Relaxed point defects in CdZnSn2N4 (I-4)

Each is one defect in a periodic cell, named by the atoms that it adds and removes. Nearby atoms may have rearranged, and its site needn't be the most stable one. Unless it was free, the lattice is the bulk crystal's, which may come from another functional.

Sn in place of one Zn atom (Cd8N32Sn17Zn7, charge +2), relaxed in r2SCAN+rVV10:
64
Lattice="-9.7698 0 0 0 -9.7698 0 -4.8849 -4.8849 9.6406" pbc="T T T"
N -8.465 -8.47 1.266
N -3.59 -8.452 1.286
N -6.181 -6.199 1.289
N -1.306 -6.18 1.267
N -8.479 -3.578 1.279
N -3.597 -3.574 1.267
N -6.174 -1.309 1.271
N -1.293 -1.302 1.282
Sn -7.289 -9.806 2.43
Sn -2.481 -9.801 2.385
Sn -9.771 -7.326 2.406
Zn -4.884 -7.324 2.413
Sn -7.288 -4.847 2.384
Sn -2.48 -4.842 2.429
Zn -9.768 -2.438 2.398
Zn -4.883 -2.44 2.407
N -8.643 -10.91 3.527
N -3.753 -10.916 3.544
N -6.02 -8.617 3.534
N -8.63 -6.02 3.547
N -3.75 -6.029 3.534
N -10.896 -3.736 3.525
N -6.017 -3.732 3.544
N -10.911 -8.63 3.551
Cd -7.324 -12.208 4.818
Sn -4.887 -9.77 4.828
Sn -4.883 -4.88 4.829
Cd -2.448 -2.443 4.818
Sn -9.743 -9.802 4.858
Cd -7.286 -7.341 4.859
Cd -2.487 -7.308 4.859
Sn -9.797 -4.848 4.857
N -10.929 -10.911 6.102
N -6.04 -10.905 6.099
N -8.619 -8.623 6.101
N -3.738 -8.639 6.107
N -10.92 -6.03 6.098
N -6.03 -6.015 6.104
N -8.609 -3.743 6.103
N -3.729 -3.747 6.104
Sn -9.768 -12.211 7.226
Sn -4.885 -12.21 7.216
Zn -12.213 -9.763 7.228
Zn -7.319 -9.763 7.222
Sn -9.77 -7.326 7.238
Sn -4.883 -7.325 7.228
Zn -12.215 -4.885 7.225
Zn -7.322 -4.888 7.228
N -8.468 -11.049 8.349
N -6.2 -8.466 8.349
N -13.341 -6.179 8.349
N -11.071 -13.365 8.352
N -6.184 -13.355 8.356
N -13.359 -11.06 8.355
N -11.08 -8.476 8.353
N -8.463 -6.17 8.352
Sn -12.179 -12.183 9.598
Sn -7.363 -12.233 9.598
Cd -9.775 -9.763 9.627
Cd -4.871 -9.725 9.589
Sn -12.211 -7.328 9.629
Sn -7.331 -7.321 9.628
Cd -9.768 -4.887 9.629
Cd -4.903 -4.924 9.588

Zn in place of one Sn atom (Cd16N64Sn31Zn17, charge -2), relaxed in r2SCAN+rVV10:
128
Lattice="0 -9.7698 -9.6406 -9.7698 0 -9.6406 9.7698 0 -9.6406" pbc="T T T"
Sn -2.429 -9.766 -26.496
Sn 2.433 -9.769 -26.492
Zn 0 -7.328 -26.489
N -1.134 -8.629 -25.371
Sn 4.879 -9.767 -24.102
Sn 0.024 -9.728 -24.044
Cd -2.389 -7.314 -24.036
Cd 2.388 -7.343 -24.034
Sn -0.024 -4.93 -24.043
N -3.747 -8.641 -22.819
N 1.143 -8.626 -22.775
N -1.144 -6.031 -22.776
Zn -2.415 -9.74 -21.669
Zn 2.409 -9.74 -21.713
Sn -4.874 -7.326 -21.69
Zn -0.001 -7.328 -21.688
Sn 4.876 -7.331 -21.689
Zn -2.41 -4.917 -21.713
Zn 2.416 -4.916 -21.669
Sn 0.006 -2.453 -21.692
N -6.192 -8.473 -20.562
N -1.304 -8.472 -20.608
N 3.589 -8.482 -20.555
N -3.589 -6.175 -20.555
N 1.304 -6.184 -20.609
N -1.311 -3.579 -20.563
Cd -0.016 -9.717 -19.355
Cd 0.016 -4.94 -19.355
Cd -4.875 -9.765 -19.276
Cd 4.881 -9.767 -19.282
Sn -2.399 -7.356 -19.332
Sn -7.325 -7.331 -19.273
Sn 2.398 -7.301 -19.333
Sn 7.327 -7.327 -19.273
Cd -4.88 -4.891 -19.281
Cd 4.876 -4.893 -19.276
Sn -2.437 -2.442 -19.28
Sn 2.441 -2.448 -19.272
Cd 0.002 -0.006 -19.279
N -8.48 -8.463 -17.994
N 1.296 -8.463 -18.011
N 6.186 -8.471 -17.994
N -3.588 -8.447 -17.998
N -6.185 -6.186 -17.993
N -1.295 -6.194 -18.011
N 3.588 -6.21 -17.999
N -3.588 -3.576 -17.996
N 1.281 -3.587 -18.002
N -1.295 -1.305 -17.994
Sn -2.442 -9.763 -16.886
Sn 2.437 -9.757 -16.889
Zn -4.885 -7.328 -16.872
Zn 0.001 -7.328 -16.893
Zn 4.886 -7.328 -16.874
Sn -7.339 -4.892 -16.854
Sn -2.435 -4.899 -16.888
Sn 2.442 -4.895 -16.887
Sn 7.337 -4.887 -16.853
Zn 0.001 -2.444 -16.868
Zn 4.885 -2.443 -16.868
N -6.027 -8.611 -15.736
N -1.133 -8.622 -15.744
N 3.747 -8.627 -15.747
N -8.636 -6.028 -15.73
N -3.745 -6.029 -15.746
N 1.134 -6.035 -15.744
N 6.027 -6.045 -15.737
N -6.014 -3.742 -15.746
N -1.139 -3.748 -15.748
N 3.743 -3.745 -15.743
N -3.754 -1.145 -15.746
N 1.116 -1.143 -15.739
Sn 4.883 -9.767 -14.459
Cd -2.445 -7.33 -14.469
Cd 2.447 -7.328 -14.469
Sn -4.881 -4.89 -14.459
Sn 0.002 -4.885 -14.463
Sn 4.891 -4.889 -14.462
Cd -2.438 -2.441 -14.471
Cd 2.436 -2.433 -14.47
N -3.734 -8.633 -13.179
N 1.15 -8.633 -13.178
N -6.022 -6.015 -13.178
N -1.148 -6.023 -13.178
N 3.735 -6.024 -13.179
N 1.147 -3.751 -13.177
N -8.609 -3.735 -13.186
N -3.735 -3.745 -13.18
N 6.033 -3.749 -13.178
N -1.161 -1.152 -13.185
N -6.034 -1.142 -13.18
N 3.737 -1.137 -13.177
Zn 2.446 -4.883 -12.051
Sn -0.004 -2.434 -12.052
Sn 4.885 -2.443 -12.058
Zn 7.325 -0.004 -12.051
Sn 0.001 -7.328 -12.05
Zn -2.445 -4.883 -12.049
Sn -4.885 -2.443 -12.044
Zn -7.323 -0.004 -12.049
N -1.306 -8.474 -10.92
N -3.575 -6.184 -10.922
N 1.308 -6.183 -10.92
N -6.188 -3.585 -10.919
N -1.307 -3.591 -10.918
N 3.582 -3.59 -10.92
N -8.461 -1.296 -10.918
N -3.58 -1.302 -10.92
N 1.312 -1.308 -10.922
N 6.189 -1.298 -10.921
Cd 0 -4.883 -9.638
Sn -2.44 -2.439 -9.632
Sn 2.438 -2.446 -9.639
N -1.29 -6.193 -8.354
N -3.587 -3.586 -8.352
N 1.296 -3.583 -8.353
N -6.183 -1.3 -8.351
N -1.281 -1.3 -8.362
N 3.589 -1.311 -8.356
Zn 0 -2.443 -7.227
Zn 4.885 -2.443 -7.233
N -1.115 -3.744 -6.098
N -3.743 -1.143 -6.102
N 1.141 -1.138 -6.107
Cd -2.435 -2.454 -4.829
Cd 2.439 -2.447 -4.83
Sn -0.001 -0.002 -4.822
N -1.146 -1.136 -3.536
